Relaxed structures from a DFT study of an N vacancy near the interface of pseudomorphic Al0.25Ga0.75N on GaN(0001)

They can include metastable forms and reference structures, such as a clean host or a free molecule. Learned potentials proposed many of the starting structures, and made any amorphous part.

A periodic cell (Al20Ga140N159, charge -2, net moment 1 μB), relaxed in r2SCAN:
319
Lattice="12.7344 0 0 0 11.0283 0 0 0 25.7721" pbc="T T T"
N 3.175 1.833 0.661
N 6.355 1.835 0.71
N 9.539 1.831 0.659
N 12.725 1.832 0.707
N 1.579 4.589 0.707
N 4.766 4.59 0.709
N 7.943 4.589 0.708
N 11.132 4.589 0.706
N 3.175 7.349 0.71
N 6.356 7.347 0.665
N 9.54 7.349 0.707
N 12.726 7.347 0.659
N 1.585 10.1 0.709
N 4.763 10.103 0.712
N 7.95 10.103 0.71
N 11.132 10.099 0.706
Ga 1.59 0.914 1.336
Ga 4.758 0.917 1.343
Ga 7.951 0.916 1.339
Ga 11.125 0.913 1.333
Ga 3.172 3.664 1.339
Ga 9.536 3.663 1.332
Ga 12.723 3.669 1.346
Ga 1.577 6.431 1.338
Ga 4.769 6.43 1.345
Ga 7.942 6.431 1.339
Ga 11.138 6.434 1.334
Ga 6.356 9.179 1.343
Ga 12.725 9.177 1.34
Ga 6.353 3.671 1.354
Ga 3.174 9.182 1.357
Ga 9.54 9.184 1.351
N 1.585 0.906 3.287
N 4.754 0.912 3.297
N 7.94 0.911 3.292
N 11.119 0.903 3.283
N 3.165 3.664 3.289
N 6.343 3.667 3.303
N 9.525 3.662 3.282
N 12.714 3.663 3.293
N 1.575 6.424 3.289
N 4.759 6.424 3.3
N 7.94 6.426 3.292
N 11.131 6.432 3.285
N 3.169 9.177 3.307
N 6.35 9.18 3.296
N 9.534 9.18 3.299
N 12.722 9.175 3.293
Ga 3.165 1.834 3.947
Ga 6.347 1.828 3.941
Ga 9.533 1.827 3.932
Ga 12.717 1.815 3.915
Ga 1.574 4.585 3.93
Ga 4.749 4.585 3.947
Ga 7.937 4.586 3.934
Ga 11.115 4.59 3.914
Ga 3.163 7.338 3.949
Ga 6.349 7.344 3.943
Ga 9.535 7.341 3.935
Ga 12.724 7.339 3.946
Ga 1.576 10.098 3.941
Ga 4.758 10.102 3.944
Ga 7.942 10.1 3.937
Ga 11.13 10.093 3.936
N 3.158 1.839 5.899
N 6.34 1.827 5.893
N 9.528 1.822 5.881
N 12.711 1.796 5.855
N 1.555 4.575 5.875
N 4.735 4.582 5.902
N 7.925 4.585 5.884
N 11.095 4.593 5.854
N 3.154 7.331 5.904
N 6.346 7.345 5.895
N 9.531 7.339 5.887
N 12.726 7.33 5.898
N 1.573 10.093 5.894
N 4.752 10.104 5.898
N 7.94 10.098 5.89
N 11.129 10.082 5.887
Ga 1.573 0.906 6.531
Ga 4.744 0.917 6.547
Ga 7.934 0.909 6.53
Ga 11.12 0.894 6.518
Ga 12.681 3.644 6.462
Ga 6.333 3.668 6.534
Ga 9.519 3.664 6.516
Ga 4.754 6.423 6.54
Ga 7.94 6.422 6.531
Ga 11.127 6.42 6.528
Ga 3.163 9.173 6.54
Ga 6.345 9.185 6.536
Ga 9.532 9.175 6.531
Ga 12.723 9.165 6.544
Ga 3.131 3.677 6.567
Ga 1.57 6.389 6.569
N 12.6 3.594 8.36
N 1.579 0.908 8.482
N 4.736 0.93 8.502
N 7.929 0.909 8.481
N 11.103 0.869 8.467
N 3.105 3.7 8.525
N 6.325 3.672 8.485
N 9.495 3.657 8.464
N 1.581 6.354 8.528
N 4.767 6.431 8.487
N 7.946 6.426 8.484
N 11.138 6.422 8.479
N 3.169 9.173 8.49
N 6.347 9.193 8.489
N 9.533 9.171 8.485
N 12.733 9.153 8.501
Ga 6.341 1.837 9.126
Ga 9.53 1.821 9.108
Ga 12.692 1.798 9.086
Ga 4.729 4.595 9.137
Ga 7.924 4.586 9.122
Ga 11.092 4.572 9.085
Ga 3.164 7.325 9.139
Ga 9.548 7.333 9.123
Ga 6.356 7.352 9.123
Ga 1.583 10.102 9.13
Ga 4.753 10.116 9.132
Ga 7.946 10.102 9.122
Ga 11.136 10.072 9.126
Ga 3.145 1.874 9.162
Ga 1.394 4.478 9.247
Ga 0.02 7.303 9.16
N 12.709 1.791 11.04
N 11.106 4.594 11.039
N 9.551 1.822 11.062
N 6.369 1.851 11.082
N 3.148 1.988 11.116
N 4.838 4.635 11.077
N 7.974 4.6 11.077
N 0.12 7.257 11.114
N 9.588 7.343 11.078
N 3.254 7.409 11.079
N 6.408 7.386 11.075
N 1.606 10.13 11.084
N 7.972 10.116 11.078
N 11.173 10.066 11.081
N 4.781 10.174 11.088
Ga 0.097 3.722 11.428
Ga 7.958 0.924 11.71
Ga 11.146 0.897 11.701
Ga 1.596 0.962 11.704
Ga 4.74 1.002 11.719
Ga 6.382 3.689 11.707
Ga 9.563 3.664 11.701
Ga 7.987 6.439 11.709
Ga 11.198 6.415 11.7
Ga 4.821 6.465 11.714
Ga 0.051 9.135 11.713
Ga 3.201 9.222 11.708
Ga 6.37 9.222 11.713
Ga 9.566 9.18 11.701
Ga 3.128 3.96 11.797
Ga 1.814 6.262 11.797
N 0.065 3.711 13.513
N 8.004 0.947 13.674
N 11.128 0.948 13.664
N 1.642 0.951 13.671
N 4.761 0.955 13.683
N 9.579 3.645 13.666
N 6.396 3.69 13.66
N 4.836 6.47 13.686
N 7.951 6.461 13.674
N 11.199 6.461 13.667
N 0.018 9.165 13.677
N 3.205 9.212 13.662
N 6.383 9.17 13.677
N 9.568 9.198 13.652
N 3.231 3.649 13.761
N 1.591 6.492 13.762
Ga 0.024 1.885 14.225
Ga 11.201 4.592 14.225
Al 9.569 1.846 14.264
Al 3.201 1.852 14.282
Ga 6.383 1.853 14.289
Ga 1.619 4.613 14.285
Ga 4.811 4.615 14.31
Ga 7.99 4.604 14.283
Al 0.021 7.367 14.279
Ga 3.216 7.378 14.31
Al 6.392 7.367 14.276
Ga 9.578 7.356 14.28
Ga 1.606 10.126 14.283
Ga 4.793 10.13 14.287
Ga 7.978 10.119 14.284
Ga 11.164 10.122 14.276
N 3.198 1.84 16.183
N 9.564 1.846 16.161
N 0.014 1.895 16.209
N 7.95 4.586 16.245
N 11.201 4.58 16.209
N 0.008 7.367 16.18
N 6.389 7.364 16.173
N 9.569 7.396 16.242
N 1.635 10.102 16.247
N 4.762 10.103 16.25
N 8.006 10.101 16.246
N 11.126 10.103 16.24
N 6.383 1.884 16.25
N 1.571 4.585 16.255
N 4.833 4.594 16.269
N 3.21 7.405 16.269
Ga 1.603 0.936 16.834
Ga 4.784 0.932 16.85
Ga 7.981 0.932 16.842
Ga 11.157 0.937 16.825
Al 0.016 3.685 16.834
Ga 3.199 3.678 16.837
Al 6.389 3.686 16.847
Ga 9.577 3.679 16.827
Ga 1.6 6.448 16.836
Ga 7.972 6.446 16.843
Ga 11.165 6.436 16.832
Ga 0.012 9.194 16.844
Al 3.198 9.206 16.847
Ga 6.383 9.194 16.846
Al 9.568 9.198 16.836
Ga 4.803 6.451 16.857
N 0.007 3.681 18.73
N 6.381 3.681 18.739
N 3.193 9.201 18.74
N 9.561 9.196 18.731
N 1.63 0.947 18.799
N 4.753 0.945 18.809
N 8.003 0.944 18.803
N 11.121 0.946 18.792
N 3.195 3.644 18.803
N 9.565 3.644 18.793
N 1.569 6.46 18.802
N 4.821 6.461 18.815
N 7.937 6.458 18.804
N 11.185 6.454 18.797
N 0.009 9.159 18.805
N 6.378 9.158 18.807
Al 3.19 1.845 19.401
Ga 6.378 1.85 19.408
Al 9.562 1.845 19.397
Ga 0.007 1.851 19.403
Ga 1.596 4.598 19.399
Ga 4.791 4.597 19.405
Ga 7.967 4.597 19.404
Ga 11.158 4.596 19.404
Al 0.008 7.356 19.399
Ga 3.191 7.366 19.405
Al 6.379 7.359 19.409
Ga 9.563 7.363 19.402
Ga 1.604 10.115 19.405
Ga 4.78 10.113 19.41
Ga 7.976 10.111 19.405
Ga 11.146 10.114 19.401
N 3.186 1.84 21.292
N 9.555 1.841 21.288
N 0.002 7.354 21.29
N 6.372 7.355 21.297
N 0.003 1.879 21.363
N 6.371 1.878 21.366
N 1.561 4.578 21.361
N 4.812 4.578 21.366
N 7.931 4.578 21.363
N 11.179 4.578 21.363
N 3.187 7.393 21.365
N 9.555 7.393 21.362
N 1.628 10.094 21.364
N 4.746 10.092 21.368
N 7.996 10.093 21.364
N 11.112 10.094 21.361
Ga 1.601 0.925 21.968
Ga 4.771 0.925 21.969
Ga 7.969 0.925 21.967
Ga 11.138 0.925 21.967
Al 0.003 3.678 21.967
Ga 3.185 3.67 21.967
Al 6.37 3.678 21.969
Ga 9.554 3.67 21.968
Ga 1.587 6.439 21.966
Ga 4.785 6.439 21.969
Ga 7.956 6.439 21.969
Ga 11.152 6.439 21.967
Ga 0.002 9.184 21.965
Al 3.186 9.192 21.97
Ga 6.37 9.185 21.972
Al 9.553 9.192 21.967
N 1.624 0.937 23.924
N 4.737 0.938 23.925
N 7.99 0.937 23.923
N 11.104 0.937 23.923
N 3.18 3.634 23.923
N 9.547 3.633 23.923
N 6.363 3.675 23.86
N 12.731 3.674 23.859
N 1.554 6.452 23.922
N 4.807 6.452 23.925
N 7.92 6.452 23.925
N 11.174 6.452 23.922
N 6.364 9.148 23.927
N 12.732 9.148 23.921
N 3.181 9.189 23.861
N 9.547 9.188 23.859
Al 3.18 1.836 24.538
Ga 6.363 1.841 24.531
Al 9.546 1.835 24.537
Ga 12.731 1.84 24.529
Ga 1.584 4.591 24.529
Ga 4.775 4.591 24.531
Ga 7.95 4.591 24.53
Ga 11.142 4.591 24.528
Ga 3.18 7.355 24.532
Al 6.362 7.35 24.541
Ga 9.547 7.355 24.529
Al 12.731 7.35 24.536
Ga 1.592 10.104 24.53
Ga 4.767 10.105 24.533
Ga 7.959 10.105 24.531
Ga 11.135 10.103 24.528

A periodic cell (Al20Ga140N159, charge -4, net moment 1 μB), relaxed in r2SCAN:
319
Lattice="12.7344 0 0 0 11.0283 0 0 0 25.7721" pbc="T T T"
N 0 1.847 0.704
N 3.185 1.844 0.657
N 6.369 1.847 0.707
N 9.552 1.845 0.662
N 1.591 4.6 0.702
N 4.78 4.599 0.703
N 7.959 4.601 0.707
N 11.144 4.599 0.704
N -0.001 7.359 0.656
N 3.185 7.362 0.702
N 6.37 7.359 0.658
N 9.55 7.361 0.706
N 1.594 10.117 0.702
N 4.777 10.116 0.704
N 7.962 10.115 0.709
N 11.139 10.117 0.706
Ga 1.597 0.931 1.338
Ga 4.772 0.929 1.339
Ga 7.966 0.929 1.343
Ga 11.139 0.931 1.342
Ga 0 3.683 1.349
Ga 3.185 3.676 1.335
Ga 9.553 3.677 1.343
Ga 1.587 6.444 1.333
Ga 4.784 6.442 1.332
Ga 7.955 6.442 1.342
Ga 11.147 6.441 1.336
Ga 0 9.194 1.333
Ga 3.185 9.2 1.345
Ga 6.369 9.19 1.341
Ga 6.37 3.683 1.353
Ga 9.552 9.197 1.354
N 1.595 0.935 3.288
N 4.779 0.932 3.29
N 7.965 0.931 3.295
N 11.145 0.936 3.294
N 0.003 3.688 3.292
N 3.189 3.685 3.283
N 6.373 3.686 3.299
N 9.555 3.685 3.296
N 1.592 6.45 3.28
N 4.785 6.443 3.279
N 7.96 6.443 3.293
N 11.142 6.441 3.284
N 0.001 9.207 3.281
N 3.187 9.208 3.288
N 6.371 9.198 3.292
N 9.553 9.201 3.301
Ga 6.37 1.849 3.942
Ga 0.004 1.856 3.946
Ga 3.186 1.85 3.94
Ga 9.554 1.851 3.949
Ga 1.596 4.608 3.928
Ga 4.778 4.607 3.935
Ga 7.964 4.605 3.946
Ga 11.149 4.605 3.945
Ga 3.193 7.367 3.918
Ga 6.369 7.361 3.943
Ga 9.553 7.361 3.94
Ga 12.729 7.369 3.922
Ga 1.593 10.124 3.933
Ga 4.779 10.122 3.937
Ga 7.96 10.12 3.942
Ga 11.145 10.126 3.938
N 0.006 1.868 5.896
N 3.185 1.852 5.882
N 6.371 1.854 5.892
N 9.553 1.856 5.897
N 1.599 4.621 5.866
N 4.78 4.61 5.879
N 7.964 4.606 5.897
N 11.155 4.606 5.895
N 3.204 7.378 5.854
N 6.37 7.363 5.891
N 9.549 7.366 5.89
N 12.715 7.38 5.857
N 1.593 10.126 5.88
N 4.78 10.125 5.885
N 7.959 10.123 5.893
N 11.14 10.135 5.887
Ga 1.593 0.937 6.537
Ga 4.775 0.935 6.535
Ga 7.962 0.934 6.539
Ga 11.153 0.945 6.543
Ga 3.179 3.698 6.538
Ga 6.363 3.692 6.547
Ga 9.564 3.695 6.55
Ga 4.771 6.442 6.533
Ga 7.96 6.444 6.54
Ga 11.145 6.445 6.533
Ga 1.593 6.473 6.479
Ga -0.001 9.21 6.524
Ga 3.185 9.204 6.53
Ga 6.366 9.201 6.536
Ga 9.555 9.205 6.537
Ga 0.031 3.711 6.573
N 1.585 6.552 8.37
N 1.592 0.935 8.479
N 4.783 0.928 8.479
N 7.964 0.928 8.491
N 11.153 0.952 8.489
N 0.054 3.726 8.52
N 3.182 3.687 8.461
N 6.365 3.69 8.5
N 9.567 3.696 8.499
N 4.768 6.436 8.48
N 7.957 6.44 8.489
N 11.139 6.442 8.476
N 3.19 9.219 8.479
N 6.368 9.193 8.486
N 9.554 9.202 8.49
N 12.723 9.233 8.466
Ga 6.365 1.846 9.129
Ga 0.021 1.886 9.15
Ga 3.182 1.862 9.124
Ga 9.558 1.856 9.13
Ga 7.964 4.6 9.137
Ga 6.354 7.347 9.126
Ga 3.167 7.368 9.115
Ga 9.555 7.354 9.129
Ga 12.73 7.386 9.095
Ga 1.589 10.129 9.121
Ga 4.776 10.121 9.129
Ga 7.957 10.114 9.127
Ga 11.145 10.141 9.13
Ga 4.738 4.591 9.154
Ga 11.186 4.604 9.164
Ga 1.646 4.758 9.287
N 12.661 7.422 11.034
N 3.215 1.732 11.057
N 6.368 1.821 11.085
N 9.543 1.839 11.081
N 12.733 1.832 11.09
N 4.685 4.547 11.106
N 7.949 4.576 11.091
N 11.196 4.566 11.108
N 3.147 7.333 11.066
N 6.343 7.317 11.077
N 9.534 7.334 11.083
N 1.58 10.099 11.075
N 4.781 10.072 11.082
N 7.947 10.098 11.084
N 11.122 10.133 11.083
Ga 1.471 6.243 11.497
Ga 1.59 0.913 11.706
Ga 4.783 0.884 11.715
Ga 7.961 0.915 11.715
Ga 11.148 0.944 11.715
Ga 2.917 3.591 11.705
Ga 6.315 3.668 11.703
Ga 9.584 3.678 11.714
Ga 4.716 6.392 11.701
Ga 7.942 6.414 11.711
Ga 11.158 6.409 11.699
Ga 3.161 9.155 11.694
Ga 6.359 9.154 11.709
Ga 9.551 9.178 11.696
Ga 12.719 9.2 11.706
Ga 0.286 3.726 11.792
N 1.556 6.418 13.629
N 3.179 9.173 13.65
N 1.622 0.917 13.685
N 4.748 0.911 13.685
N 7.989 0.923 13.682
N 11.104 0.92 13.686
N 3.203 3.609 13.741
N 9.542 3.628 13.684
N 6.366 3.66 13.657
N 4.801 6.434 13.674
N 7.921 6.437 13.679
N 11.165 6.438 13.675
N 6.367 9.135 13.677
N 12.729 9.142 13.675
N 9.545 9.176 13.651
N 12.705 3.643 13.768
Al 0.014 7.322 14.238
Ga 3.154 7.317 14.246
Al 3.185 1.819 14.284
Ga 6.361 1.825 14.284
Al 9.551 1.828 14.275
Ga 12.731 1.814 14.304
Ga 1.594 4.577 14.273
Ga 4.766 4.574 14.28
Ga 7.953 4.578 14.278
Ga 11.135 4.582 14.292
Al 6.355 7.331 14.266
Ga 9.55 7.336 14.276
Ga 1.59 10.092 14.278
Ga 4.769 10.085 14.28
Ga 7.955 10.094 14.28
Ga 11.139 10.093 14.28
N 3.182 1.811 16.187
N 9.548 1.827 16.175
N 7.924 4.565 16.247
N 6.365 7.34 16.167
N 12.733 7.337 16.155
N 3.181 7.374 16.234
N 9.545 7.378 16.244
N 1.621 10.072 16.247
N 4.743 10.074 16.247
N 7.987 10.08 16.245
N 11.106 10.076 16.247
N 12.733 1.845 16.273
N 6.365 1.862 16.25
N 1.562 4.567 16.262
N 4.812 4.569 16.257
N 11.159 4.572 16.266
Ga 4.769 0.905 16.844
Ga 7.963 0.912 16.841
Ga 11.133 0.906 16.848
Ga 3.183 3.656 16.83
Al 6.364 3.666 16.84
Ga 9.546 3.66 16.846
Al 12.732 3.664 16.824
Ga 1.585 6.423 16.831
Ga 4.774 6.425 16.834
Ga 7.949 6.424 16.837
Ga 11.148 6.429 16.837
Al 3.181 9.17 16.83
Ga 6.365 9.168 16.838
Al 9.547 9.177 16.835
Ga 12.732 9.164 16.832
Ga 1.597 0.9 16.851
N 6.368 3.666 18.735
N 12.731 3.666 18.729
N 3.183 9.18 18.729
N 9.548 9.181 18.731
N 1.625 0.926 18.813
N 4.744 0.927 18.807
N 7.991 0.929 18.804
N 11.104 0.927 18.81
N 3.185 3.627 18.803
N 9.547 3.628 18.809
N 1.556 6.447 18.801
N 4.808 6.446 18.802
N 7.924 6.444 18.802
N 11.175 6.448 18.804
N 6.367 9.142 18.802
N 12.732 9.142 18.799
Al 3.184 1.83 19.401
Ga 6.367 1.836 19.404
Al 9.548 1.829 19.405
Ga 12.733 1.837 19.399
Ga 1.585 4.583 19.392
Ga 4.779 4.584 19.398
Ga 7.951 4.584 19.404
Ga 11.149 4.584 19.397
Al -0.001 7.344 19.4
Ga 3.182 7.35 19.399
Al 6.365 7.343 19.4
Ga 9.549 7.351 19.401
Ga 1.597 10.094 19.401
Ga 4.768 10.095 19.401
Ga 7.963 10.097 19.402
Ga 11.136 10.095 19.402
N 3.184 1.834 21.291
N 9.549 1.834 21.293
N -0.001 7.349 21.29
N 6.367 7.349 21.289
N 6.367 1.873 21.364
N 12.733 1.873 21.361
N 1.558 4.572 21.358
N 4.809 4.572 21.361
N 7.925 4.573 21.364
N 11.175 4.573 21.36
N 3.183 7.387 21.361
N 9.549 7.388 21.362
N 1.624 10.084 21.363
N 4.741 10.085 21.362
N 7.992 10.086 21.363
N 11.108 10.085 21.363
Ga 1.598 0.92 21.963
Ga 4.768 0.919 21.966
Ga 7.965 0.919 21.969
Ga 11.135 0.92 21.966
Al 0 3.673 21.963
Ga 3.183 3.665 21.962
Al 6.367 3.673 21.967
Ga 9.55 3.665 21.966
Ga 1.584 6.433 21.963
Ga 4.782 6.434 21.964
Ga 7.951 6.434 21.967
Ga 11.149 6.434 21.964
Ga -0.001 9.178 21.966
Al 3.183 9.186 21.966
Ga 6.367 9.178 21.966
Al 9.55 9.187 21.967
N 1.628 0.941 23.919
N 4.741 0.941 23.922
N 7.996 0.94 23.924
N 11.107 0.941 23.922
N 3.185 3.636 23.919
N 9.551 3.636 23.922
N 0.001 3.677 23.854
N 6.369 3.677 23.857
N 1.556 6.455 23.919
N 4.813 6.455 23.92
N 7.924 6.455 23.922
N 11.178 6.455 23.92
N 0 9.151 23.921
N 3.185 9.192 23.856
N 6.369 9.15 23.921
N 9.551 9.192 23.857
Ga 0.001 1.845 24.527
Al 3.184 1.84 24.535
Ga 6.368 1.845 24.531
Al 9.551 1.84 24.539
Ga 1.588 4.594 24.526
Ga 4.781 4.594 24.527
Ga 7.956 4.594 24.53
Ga 11.147 4.594 24.528
Al 0 7.354 24.535
Ga 3.185 7.359 24.526
Al 6.369 7.354 24.536
Ga 9.551 7.359 24.53
Ga 1.597 10.11 24.526
Ga 4.773 10.109 24.528
Ga 7.964 10.108 24.532
Ga 11.138 10.11 24.529

A periodic cell (Al20Ga140N159, charge -3), relaxed in r2SCAN:
319
Lattice="12.7344 0 0 0 11.0283 0 0 0 25.7721" pbc="T T T"
N 3.182 1.848 0.66
N 9.548 1.848 0.663
N 12.733 1.85 0.706
N 6.366 1.851 0.71
N 1.588 4.603 0.705
N 4.776 4.602 0.706
N 7.955 4.603 0.709
N 11.141 4.602 0.705
N 3.184 7.364 0.705
N 6.367 7.362 0.66
N 9.547 7.364 0.706
N 12.731 7.362 0.658
N 1.592 10.121 0.704
N 4.774 10.12 0.707
N 7.959 10.118 0.709
N 11.137 10.12 0.706
Ga 1.596 0.935 1.34
Ga 4.768 0.935 1.342
Ga 7.963 0.933 1.343
Ga 11.136 0.934 1.341
Ga 3.182 3.68 1.338
Ga 9.549 3.68 1.343
Ga 12.732 3.686 1.35
Ga 1.585 6.447 1.333
Ga 4.781 6.444 1.335
Ga 7.952 6.445 1.341
Ga 11.144 6.444 1.334
Ga 3.183 9.204 1.344
Ga 6.366 9.194 1.339
Ga 12.732 9.198 1.331
Ga 6.365 3.687 1.356
Ga 9.549 9.2 1.352
N 1.593 0.943 3.293
N 4.771 0.942 3.295
N 7.959 0.937 3.296
N 11.14 0.942 3.294
N 3.182 3.692 3.288
N 6.365 3.693 3.306
N 9.549 3.691 3.296
N 12.732 3.694 3.296
N 4.781 6.445 3.285
N 7.956 6.448 3.294
N 11.138 6.446 3.284
N 1.589 6.455 3.284
N 3.184 9.215 3.289
N 6.366 9.204 3.292
N 9.549 9.206 3.3
N 12.732 9.213 3.28
Ga -0.001 1.86 3.944
Ga 3.181 1.863 3.95
Ga 6.366 1.856 3.943
Ga 9.549 1.857 3.946
Ga 1.591 4.614 3.93
Ga 4.769 4.61 3.945
Ga 7.958 4.61 3.946
Ga 11.143 4.611 3.942
Ga 3.191 7.374 3.914
Ga 6.366 7.367 3.94
Ga 9.549 7.366 3.937
Ga 12.724 7.376 3.917
Ga 1.589 10.131 3.928
Ga 4.777 10.131 3.934
Ga 7.957 10.126 3.939
Ga 11.14 10.131 3.934
N 0 1.873 5.897
N 3.178 1.877 5.903
N 6.365 1.863 5.896
N 9.547 1.863 5.897
N 1.588 4.633 5.874
N 4.762 4.611 5.899
N 7.956 4.611 5.901
N 11.146 4.612 5.895
N 3.203 7.389 5.853
N 6.366 7.371 5.891
N 9.546 7.371 5.889
N 12.71 7.39 5.855
N 1.589 10.136 5.878
N 4.779 10.141 5.884
N 7.956 10.13 5.891
N 11.135 10.14 5.884
Ga 1.589 0.944 6.534
Ga 4.77 0.949 6.536
Ga 7.956 0.94 6.537
Ga 11.144 0.949 6.535
Ga 6.356 3.7 6.55
Ga 9.556 3.7 6.549
Ga 1.589 6.49 6.464
Ga 4.771 6.45 6.529
Ga 7.957 6.451 6.536
Ga 11.141 6.45 6.529
Ga 3.185 9.219 6.517
Ga 6.363 9.21 6.531
Ga 9.55 9.21 6.531
Ga 12.729 9.22 6.517
Ga 0.017 3.715 6.563
Ga 3.155 3.718 6.57
N 1.591 6.583 8.36
N 1.591 0.941 8.48
N 7.957 0.935 8.491
N 4.769 0.955 8.485
N 11.144 0.952 8.484
N 0.046 3.726 8.521
N 3.123 3.733 8.529
N 6.349 3.701 8.508
N 9.563 3.701 8.506
N 4.773 6.443 8.479
N 7.957 6.445 8.487
N 11.143 6.443 8.479
N 3.195 9.241 8.466
N 6.364 9.204 8.485
N 9.55 9.203 8.487
N 12.721 9.24 8.465
Ga 0.011 1.873 9.133
Ga 3.167 1.878 9.134
Ga 6.362 1.856 9.131
Ga 9.553 1.857 9.127
Ga 7.957 4.606 9.136
Ga 3.191 7.399 9.086
Ga 6.36 7.358 9.121
Ga 9.555 7.356 9.123
Ga 12.726 7.4 9.086
Ga 1.59 10.133 9.112
Ga 4.778 10.142 9.123
Ga 7.957 10.12 9.124
Ga 11.139 10.14 9.123
Ga 4.729 4.606 9.164
Ga 11.18 4.604 9.162
Ga 1.577 4.818 9.249
N 3.211 7.376 11.04
N 12.711 7.378 11.038
N 3.195 1.768 11.073
N 6.368 1.829 11.086
N 9.55 1.831 11.08
N 12.724 1.761 11.074
N 4.652 4.547 11.12
N 11.262 4.546 11.117
N 7.961 4.573 11.093
N 6.361 7.321 11.075
N 9.555 7.318 11.079
N 1.59 10.084 11.067
N 4.791 10.1 11.078
N 7.956 10.097 11.082
N 11.131 10.097 11.078
Ga 1.596 6.312 11.441
Ga 1.595 0.882 11.71
Ga 4.78 0.905 11.719
Ga 7.96 0.915 11.715
Ga 11.134 0.903 11.717
Ga 6.315 3.671 11.706
Ga 9.603 3.668 11.716
Ga 4.745 6.399 11.703
Ga 7.957 6.412 11.713
Ga 11.175 6.399 11.699
Ga -0.001 9.178 11.703
Ga 3.186 9.18 11.693
Ga 6.364 9.163 11.708
Ga 9.552 9.164 11.697
Ga 0.267 3.584 11.769
Ga 2.923 3.588 11.796
N 1.558 6.384 13.555
N 3.182 9.163 13.645
N 9.549 9.167 13.649
N 1.626 0.908 13.685
N 4.748 0.907 13.687
N 7.99 0.918 13.68
N 11.108 0.908 13.685
N 9.55 3.619 13.68
N 12.716 3.637 13.728
N 6.368 3.656 13.656
N 4.807 6.428 13.67
N 7.928 6.431 13.678
N 11.172 6.427 13.667
N 0.003 9.128 13.668
N 6.369 9.131 13.674
N 3.207 3.597 13.769
Al 0.022 7.306 14.219
Ga 3.156 7.304 14.23
Ga -0.001 1.802 14.305
Al 3.188 1.8 14.302
Ga 6.365 1.82 14.289
Al 9.553 1.818 14.276
Ga 1.594 4.566 14.284
Ga 4.778 4.572 14.291
Ga 7.959 4.573 14.279
Ga 11.141 4.572 14.287
Al 6.362 7.329 14.268
Ga 9.556 7.329 14.278
Ga 1.593 10.081 14.282
Ga 4.774 10.078 14.283
Ga 7.96 10.088 14.282
Ga 11.144 10.079 14.282
N 0.009 7.324 16.136
N 3.183 1.803 16.196
N 9.552 1.82 16.174
N 7.928 4.558 16.245
N 6.367 7.334 16.166
N 3.175 7.363 16.214
N 9.552 7.37 16.242
N 1.622 10.066 16.244
N 4.745 10.067 16.246
N 7.991 10.074 16.244
N 11.112 10.067 16.244
N 0 1.843 16.266
N 6.367 1.856 16.251
N 1.561 4.562 16.257
N 4.814 4.562 16.259
N 11.167 4.562 16.255
Ga 7.965 0.905 16.844
Ga 11.135 0.898 16.848
Ga 3.185 3.65 16.836
Al -0.001 3.658 16.834
Al 6.368 3.66 16.844
Ga 9.55 3.653 16.846
Ga 1.587 6.417 16.838
Ga 4.775 6.422 16.834
Ga 7.953 6.418 16.839
Ga 11.155 6.421 16.832
Ga 0.001 9.152 16.829
Al 3.182 9.161 16.827
Ga 6.368 9.163 16.841
Al 9.551 9.17 16.837
Ga 1.596 0.893 16.856
Ga 4.772 0.897 16.851
N -0.001 3.661 18.732
N 6.369 3.662 18.737
N 3.184 9.173 18.725
N 9.55 9.177 18.731
N 1.625 0.92 18.813
N 4.745 0.922 18.81
N 7.993 0.925 18.805
N 11.107 0.923 18.808
N 3.184 3.623 18.803
N 9.55 3.624 18.807
N 1.558 6.441 18.801
N 4.807 6.443 18.799
N 7.926 6.439 18.801
N 11.178 6.442 18.797
N -0.001 9.135 18.795
N 6.368 9.138 18.802
Ga -0.001 1.832 19.404
Al 3.184 1.825 19.403
Ga 6.368 1.832 19.408
Al 9.55 1.826 19.406
Ga 1.586 4.579 19.399
Ga 4.78 4.581 19.4
Ga 7.953 4.58 19.406
Ga 11.149 4.581 19.4
Al 0 7.339 19.402
Ga 3.183 7.346 19.404
Al 6.366 7.34 19.401
Ga 9.552 7.346 19.401
Ga 1.597 10.087 19.402
Ga 4.768 10.089 19.404
Ga 7.965 10.093 19.404
Ga 11.138 10.09 19.402
N 3.184 1.832 21.292
N 9.549 1.832 21.294
N -0.001 7.346 21.291
N 6.367 7.346 21.29
N 6.367 1.871 21.366
N 12.733 1.871 21.364
N 1.558 4.57 21.36
N 4.808 4.571 21.361
N 7.925 4.571 21.364
N 11.175 4.571 21.361
N 3.183 7.385 21.363
N 9.55 7.385 21.361
N 1.624 10.082 21.362
N 4.741 10.083 21.363
N 7.992 10.084 21.363
N 11.109 10.083 21.362
Ga 1.598 0.917 21.965
Ga 4.768 0.917 21.968
Ga 7.965 0.918 21.97
Ga 11.135 0.917 21.968
Al -0.001 3.672 21.966
Ga 3.183 3.663 21.965
Al 6.366 3.672 21.968
Ga 9.55 3.663 21.968
Ga 1.584 6.431 21.966
Ga 4.782 6.432 21.966
Ga 7.951 6.432 21.967
Ga 11.148 6.432 21.966
Ga -0.001 9.176 21.968
Al 3.183 9.184 21.969
Ga 6.366 9.176 21.967
Al 9.55 9.185 21.967
N 1.627 0.942 23.92
N 4.74 0.942 23.923
N 7.993 0.941 23.925
N 11.105 0.942 23.923
N 3.183 3.637 23.921
N 9.549 3.637 23.923
N -0.001 3.678 23.857
N 6.367 3.678 23.859
N 1.555 6.456 23.922
N 4.811 6.455 23.922
N 7.923 6.455 23.922
N 11.177 6.455 23.922
N 3.183 9.193 23.858
N 6.367 9.151 23.923
N 9.549 9.192 23.858
N 12.733 9.152 23.922
Ga -0.001 1.845 24.529
Al 3.183 1.841 24.537
Ga 6.366 1.846 24.532
Al 9.549 1.841 24.54
Ga 1.587 4.595 24.528
Ga 4.779 4.594 24.529
Ga 7.954 4.595 24.532
Ga 11.145 4.594 24.529
Ga 3.183 7.359 24.528
Al 6.367 7.355 24.538
Ga 9.549 7.359 24.529
Al 12.733 7.355 24.536
Ga 1.595 10.111 24.528
Ga 4.771 10.11 24.53
Ga 7.962 10.109 24.531
Ga 11.136 10.11 24.529
